Relaxed structures: amorphous Si71Ge15Al14 oxide

A learned potential made each cell by melting and quenching, and DFT then relaxed it at 0 K.

A cell of the glass, with its volume free (Al4Ge5O64Si24), relaxed in r2SCAN+rVV10:
97
Lattice="11.4739 0 0 0 11.4739 0 0 0 11.4739" pbc="T T T"
Si 6.328 10.938 0.019
O 9.698 4.577 0.096
O 3.094 6.581 0.095
O 6.33 1.087 0.223
O 9.86 9.051 0.174
O 1.003 8.511 0.262
Si 9.687 6.174 0.389
O 8.24 6.861 0.364
O 7.765 10.169 0.415
Si 10.893 3.544 0.454
O 10.486 2.017 0.754
Si 5.495 2.392 0.789
O 11.101 11.084 0.78
O 5.285 10.329 1.086
Al 9.441 10.576 1.139
Ge 2.172 7.598 1.166
Si 3.68 10.234 1.227
Si 0.089 0.989 1.438
O 1.611 1.561 1.45
O 4.235 1.954 1.679
O 6.392 3.428 1.668
O 3.323 8.749 1.725
O 10.386 6.518 1.827
O 11.456 3.969 1.938
O 8.806 0.411 2.302
Si 2.929 1.317 2.374
O 3.155 11.191 2.414
O 1.466 6.738 2.5
O 8.672 4.173 2.73
O 6.702 5.92 2.837
Si 7.056 4.307 2.858
O 11.293 0.804 3.056
Si 11.421 6.634 3.07
O 9.897 9.943 3.106
Ge 10.318 4.074 3.287
Si 9.888 0.101 3.435
O 8.358 7.896 3.513
O 2.812 1.886 3.869
O 11.038 7.901 3.991
O 11.116 5.396 4.084
Si 7.223 6.888 4.051
Si 9.636 8.674 4.138
O 6.507 3.851 4.347
O 10.198 2.831 4.471
O 6.019 7.687 4.825
O 9.936 0.336 5.098
O 7.908 5.876 5.163
Si 2.393 2.064 5.413
Si 10.766 1.795 5.54
O 0.86 1.537 5.56
O 9.302 9.207 5.596
Si 6.908 4.694 5.701
O 2.553 3.565 5.925
O 3.354 1.136 6.4
Ge 5.322 7.239 6.381
O 3.597 7.34 6.432
O 5.713 5.501 6.5
Al 9.868 10.514 6.544
O 7.588 3.651 6.713
O 10.15 2.122 6.963
O 0.008 10.408 7.093
O 1.317 8.204 7.399
O 5.944 1.725 7.516
Al 2.283 4.007 7.571
O 5.843 8.41 7.607
Si 2.519 7.17 7.653
Ge 4.242 1.583 7.815
O 2.057 5.66 7.811
O 9.05 11.362 7.797
Si 7.052 2.833 7.999
Si 0.787 9.529 8.164
Si 9.551 1.338 8.264
O 1.193 2.886 8.27
O 3.847 3.294 8.445
O 8.263 2.161 8.788
O 2.015 10.354 8.825
O 6.363 3.878 9.011
O 3.164 7.644 9.081
O 3.952 0.575 9.177
Ge 6.19 8.806 9.277
O 10.692 1.46 9.394
O 11.297 9.074 9.406
O 7.849 8.466 9.548
Si 0.625 2.255 9.61
Si 4.885 3.965 9.607
O 4.448 5.475 9.716
Si 2.625 11.394 9.881
O 6.003 10.456 9.959
O 1.618 1.127 10.219
Si 3.983 6.916 10.258
O 5.282 7.864 10.495
O 0.476 3.467 10.708
O 10.672 6.842 10.724
Si 11.148 8.393 10.843
O 4.841 3.155 10.984
Al 8.233 8.472 11.214
O 3.061 10.664 11.257

A cell of the glass, with its volume free (Al4Ge5O64Si24), relaxed in r2SCAN+rVV10:
97
Lattice="11.2286 0 0 0 11.2286 0 0 0 11.2286" pbc="T T T"
Al 1.415 0.623 0.146
O 8.997 3.299 0.073
O 6.29 3.309 0.158
Si 5.757 4.824 0.322
Si 3.024 5.877 0.27
O 1.714 4.972 0.625
O 4.204 4.848 0.68
Si 10.896 9.071 0.732
O 6.356 10.582 0.856
O 10.497 4.976 1.311
O 3.041 7.11 1.317
O 6.534 5.672 1.469
O 0.869 8.532 1.647
O 9.697 9.631 1.639
O 1.118 0.85 1.842
Si 0.764 4.87 1.933
O 7.543 1.318 2.022
O 7.793 7.831 2.108
O 9.988 2.163 2.303
Si 6.699 11.193 2.298
Si 1.931 7.54 2.395
Si 0.301 1.935 2.709
O 0.944 3.441 2.742
Si 6.78 6.711 2.693
Si 8.677 9.009 2.764
O 1.107 6.184 2.854
Si 8.515 2.158 2.967
O 5.351 0.331 3.08
O 7.638 10.181 3.165
O 7.829 3.575 3.285
O 5.38 7.338 3.251
O 2.852 8.247 3.533
O 7.603 6.097 3.97
O 9.576 8.446 3.993
O 0.153 1.144 4.23
O 3.079 0.116 4.338
Si 4.141 7.594 4.281
O 8.695 1.405 4.396
O 0.736 9.633 4.415
Si 4.622 0.478 4.514
Ge 7.332 4.523 4.657
O 3.477 6.214 4.853
Al 1.496 11.114 4.878
O 4.801 1.973 5.116
O 5.635 4.619 5.053
Si 10.596 9.13 5.068
Si 9.944 0.837 5.195
O 9.805 10.498 5.502
O 4.66 8.357 5.601
O 5.441 10.796 5.568
Ge 4.245 5.144 5.939
O 8.065 3.865 6.107
O 10.904 8.164 6.334
O 3.263 3.794 6.366
O 1.211 0.301 6.537
O 10.131 1.578 6.597
Si 5.236 9.549 6.557
Ge 4.341 2.433 6.746
O 6.746 9.17 7.101
O 1.734 6.723 7.439
Si 0.224 1.166 7.463
O 5.794 3.11 7.491
Si 7.209 3.897 7.506
O 6.913 5.506 7.681
O 4.378 5.852 7.68
Si 0.445 7.634 7.661
O 3.578 1.367 7.811
O 4.254 9.883 7.785
O 0.764 2.547 8.015
Al 2.731 5.858 8.553
Si 5.754 6.11 8.628
O 10.632 6.798 8.571
Si 7.018 8.722 8.637
O 0.88 8.929 8.606
O 11.048 0.161 8.71
O 8.007 3.333 8.787
Al 3.811 11.215 8.817
O 5.826 7.666 8.922
O 8.424 7.993 8.937
O 2.536 4.241 9.101
Si 0.798 10.303 9.366
Ge 1.154 3.336 9.512
Si 9.568 7.177 9.712
O 6.946 9.923 9.659
O 2.241 10.99 9.809
O 11.023 4.35 9.931
O 5.863 5.393 10.039
O 4.903 0.319 10.105
O 3.096 6.593 10.069
O 7.504 1.038 10.339
Ge 7.624 2.744 10.404
O 9.026 5.863 10.488
Si 6.368 11.121 10.551
O 1.303 2.189 10.787
O 10.339 8.075 10.841
O 0.312 10.329 11.02
Si 9.912 4.606 11.059

A cell of the glass, with its volume free (Al4Ge5O64Si24), relaxed in r2SCAN+rVV10:
97
Lattice="11.1827 0 0 0 11.1827 0 0 0 11.1827" pbc="T T T"
Al 2.037 1.974 0.296
Si 0.641 6.687 0.321
O 6.202 4.842 0.545
Ge 7.877 4.479 0.67
O 10.912 7.94 0.755
O 4.109 6.391 0.916
O 3.188 9.745 0.886
Si 10.402 0.878 0.964
O 10.061 10.475 1.008
O 0.771 1.199 1.168
O 3.143 2.724 1.37
Si 5.312 5.601 1.64
O 1.045 5.908 1.682
O 9.441 1.574 2.088
O 8.735 4.394 2.198
O 6.275 6.681 2.357
Si 3.36 9.242 2.434
Si 4.024 3.006 2.648
O 4.803 4.441 2.635
O 2.467 7.931 2.585
O 5.137 1.808 2.773
O 4.91 8.924 2.775
Si 1.632 6.623 3.003
Ge 9.017 2.919 3.084
Si 5.923 7.83 3.438
O 6.954 0.06 3.54
O 2.842 10.388 3.472
O 2.574 5.57 3.743
Si 6.312 1.492 3.799
O 7.411 2.698 3.868
O 7.297 8.538 3.924
O 0.475 7.114 4.012
O 3.262 3.064 4.093
O 10.138 3.1 4.371
O 5.174 7.069 4.642
Ge 7.449 10.057 4.763
Si 2.862 4.443 4.854
Si 2.388 10.358 5.036
O 1.165 0.208 5.322
O 9.018 10.536 5.324
O 5.811 1.672 5.402
O 1.967 8.841 5.43
Si 0.716 7.799 5.462
O 6.503 4.886 5.641
O 1.563 4.138 5.738
Si 5.32 5.967 5.816
Al 6.834 3.226 5.949
O 3.979 5.04 5.855
O 10.572 8.557 5.851
Si 9.932 3.134 6.002
O 3.574 10.85 6.021
O 6.32 10.18 6.063
Al 5.159 0.204 6.272
O 8.427 2.791 6.404
O 10.357 4.623 6.497
O 1.038 6.625 6.521
Si 9.726 9.717 6.571
O 10.97 2.078 6.667
Si 0.582 0.696 6.761
Si 0.705 5.068 6.752
O 5.389 6.872 7.155
O 10.772 10.733 7.323
O 8.636 9.051 7.491
O 5.998 2.988 7.617
O 1.857 0.95 7.8
O 4.952 0.549 8.116
O 3.469 3.513 8.284
O 1.132 4.728 8.261
O 9.538 6.463 8.611
Ge 3.156 0.232 8.661
Si 5.68 6.801 8.745
Ge 6.262 1.662 8.848
Si 4.985 3.777 8.757
Al 8.648 7.985 8.862
O 7.946 1.398 9.034
O 5.683 5.164 9.016
Si 2.2 4.042 9.227
O 6.991 7.539 9.2
O 3.083 9.749 9.223
O 9.557 3.747 9.32
O 4.382 7.298 9.609
Si 9.763 5.36 9.728
O 5.3 2.628 9.938
Si 8.927 2.403 9.999
O 9.486 8.979 10.037
O 1.562 2.922 10.131
O 3.038 5.065 10.163
O 2.8 0.593 10.458
O 0.002 5.589 10.515
O 10.014 1.424 10.638
Si 3.411 6.551 10.648
O 0.828 9.9 10.619
Si 2.403 10.1 10.714
O 2.002 7.337 10.821
O 8.66 5.663 10.897
O 7.897 2.874 11.153
Si 10.544 9.319 11.151

A cell of the glass, with its volume free (Al6Ge5O67Si24), relaxed in r2SCAN+rVV10:
102
Lattice="11.3148 0 0 0 11.3148 0 0 0 11.3148" pbc="T T T"
O 0.684 2.458 0.001
O 4.023 4.288 0.054
O 3.662 7.714 0.12
Ge 8.833 0.419 0.246
O 10.724 8.316 0.646
O 7.878 1.809 0.659
O 10.44 0.617 0.845
O 8.106 10.146 0.76
Al 9.514 6.879 0.935
O 3.69 11.205 1.031
O 5.847 8.61 1.155
Si 0.21 1.739 1.36
Si 4.825 4.534 1.396
O 6.095 3.521 1.536
Si 4.624 7.62 1.469
O 9.869 5.353 1.634
O 5.219 6.089 1.555
O 1.57 9.762 1.718
Si 7.328 2.588 1.997
O 1.471 1.011 2.096
O 8.525 7.754 2.149
Si 2.467 11.013 2.083
Al 0.055 9.107 2.171
O 10.897 2.882 2.285
O 3.704 4.126 2.481
Ge 8.557 9.425 2.469
Si 9.923 4.145 2.65
O 8.435 3.473 2.742
O 10.07 10.168 2.748
O 3.942 7.988 2.931
O 6.922 1.378 3.017
O 3.371 10.817 3.429
O 0.115 7.999 3.493
O 7.3 10.072 3.472
O 4.186 1.877 3.791
Si 4.005 3.47 3.895
Si 7.179 0.231 4.104
O 10.435 4.692 4.093
O 5.416 4.061 4.439
Si 4.128 0.432 4.458
Si 3.732 7.749 4.564
O 2.728 3.816 4.802
O 1.379 9.945 4.786
O 4.759 6.545 4.903
O 2.174 7.395 4.903
Si 0.842 8.351 4.873
O 5.757 0.124 4.973
O 8.351 0.508 5.144
O 1.48 1.567 5.383
O 9.905 2.551 5.361
Si 5.509 5.277 5.515
Si 10.453 4.057 5.57
O 4.028 8.902 5.686
Si 1.909 3.037 5.949
O 7.047 5.53 5.887
Ge 1.213 11.24 5.917
O 3.62 0.293 5.975
Si 9.579 1.136 6.004
O 10.794 0.074 6.108
O 11.303 8.335 6.241
O 0.597 3.919 6.269
O 9.533 4.94 6.546
O 8.671 7.5 6.48
Al 5.291 0.454 6.765
O 4.733 4.752 6.821
Si 8.313 5.982 6.756
O 5.446 2.141 6.97
Al 9.832 8.61 7.103
O 2.909 2.864 7.201
Al 3.475 9.344 7.277
O 9.05 1.381 7.521
Si 4.47 3.299 7.469
O 1.856 10.434 7.495
O 9.03 10.064 7.581
O 4.782 10.419 7.865
O 6.86 0.108 8.109
Si 8.525 0.064 8.29
O 7.993 5.846 8.403
O 3.404 8.341 8.671
O 10.028 7.979 8.826
O 4.622 3.533 9.046
O 1.076 1.101 9.094
Si 5.872 10.519 9.094
Si 1.412 10.808 9.098
O 3.555 5.94 9.443
Ge 8.943 6.715 9.537
O 2.042 3.777 9.595
O 6.596 9.256 9.696
O 0.273 9.828 9.657
O 8.826 0.183 9.86
Si 3.538 4.402 9.866
Si 3.067 7.4 9.931
O 2.76 10.586 9.96
Si 1.692 2.284 10.093
O 1.457 7.311 10.108
Ge 11.273 8.115 10.236
O 5.245 0.132 10.254
O 3.134 1.727 10.591
O 10.303 6.321 10.578
Si 3.731 0.26 10.804
O 8.079 7.346 10.961
Al 7.072 8.784 11.303

A cell of the glass, with its volume free (Al4Ge6O66Si24), relaxed in r2SCAN+rVV10:
100
Lattice="11.3881 0 0 0 11.3881 0 0 0 11.3881" pbc="T T T"
O 1.598 10.485 0.022
Ge 10.134 3.529 0.086
Ge 11.326 11.064 0.117
Si 4.997 7.631 0.67
O 9.754 2.004 0.886
O 4.482 6.076 0.881
O 3.902 8.665 1.204
O 7.786 10.377 1.254
O 10.124 4.693 1.384
O 1.747 5.14 1.367
Si 10.251 6.315 1.422
Si 7.314 6.437 1.485
O 6.331 7.73 1.618
O 4.657 3.574 1.787
O 5.852 1.2 1.906
O 8.8 6.825 1.921
O 11.183 11.366 1.907
O 0.63 2.393 2.095
Si 4.987 5.092 2.069
Si 10.63 1.587 2.193
O 3.153 1.624 2.415
O 6.55 5.321 2.422
Al 6.703 11.109 2.394
Si 4.71 2.105 2.527
O 11.144 6.8 2.701
Si 3.987 9.417 2.677
O 2.635 10.229 2.773
O 5.35 10.161 2.884
Al 2.126 4.962 3.014
Si 1.811 2.064 3.224
O 3.926 5.526 3.339
Al 1.085 10.606 3.327
O 9.794 1.786 3.521
O 7.859 11.379 3.665
O 3.977 8.215 3.834
O 1.987 3.519 3.914
O 1.856 6.582 3.911
O 0.46 9.074 3.889
O 1.203 0.806 4.05
Si 0.382 7.487 4.042
O 4.934 2.413 4.113
Si 3.472 6.819 4.325
Si 8.554 1.186 4.403
O 7.48 2.345 4.79
Si 5.964 2.013 5.28
O 5.803 0.427 5.615
O 11.335 7.055 5.551
O 9.253 0.759 5.802
O 3.607 6.441 5.852
O 6.172 6.745 6.168
O 8.977 7.473 6.441
O 5.64 2.94 6.549
O 6.912 9.475 6.667
Si 5.966 10.742 6.822
Si 10.472 7.521 6.89
Al 7.356 7.799 6.92
Si 4.826 6.456 6.957
O 10.912 9.116 7.203
O 4.46 10.238 7.218
Si 9.588 1.222 7.277
O 11.215 1.31 7.383
O 2.301 8.813 7.384
O 8.986 2.651 7.778
O 4.708 5.07 7.781
Si 5.476 3.667 7.961
O 4.508 7.655 8.015
O 6.448 0.312 8.054
Si 3.774 9.067 8.062
Ge 0.881 9.279 8.234
O 9.088 0.105 8.337
O 10.878 6.746 8.338
O 7.386 7.139 8.548
O 2.021 2.339 8.66
O 6.898 3.968 8.668
Ge 0.697 1.263 8.842
O 1.469 10.95 8.838
O 4.635 2.672 8.926
Si 7.653 0.276 9.105
Si 8.154 3.082 9.126
O 3.513 9.611 9.608
Si 3.285 2.382 9.709
O 0.687 8.49 9.778
O 7.682 1.712 9.861
Si 0.173 6.927 9.854
O 1.48 5.957 10.004
O 7.491 10.443 10.093
O 9.06 3.913 10.171
Ge 7.109 7.268 10.19
Si 2.604 10.794 10.178
O 3.291 0.852 10.332
O 11.285 1.054 10.379
O 5.475 7.877 10.541
O 0.306 3.604 10.705
O 3.037 3.559 10.781
O 8.325 8.239 10.999
Ge 1.684 4.607 11.123
O 9.993 10.091 11.103
O 7.261 5.891 11.321
O 10.742 6.763 11.289
Si 8.37 9.816 11.305
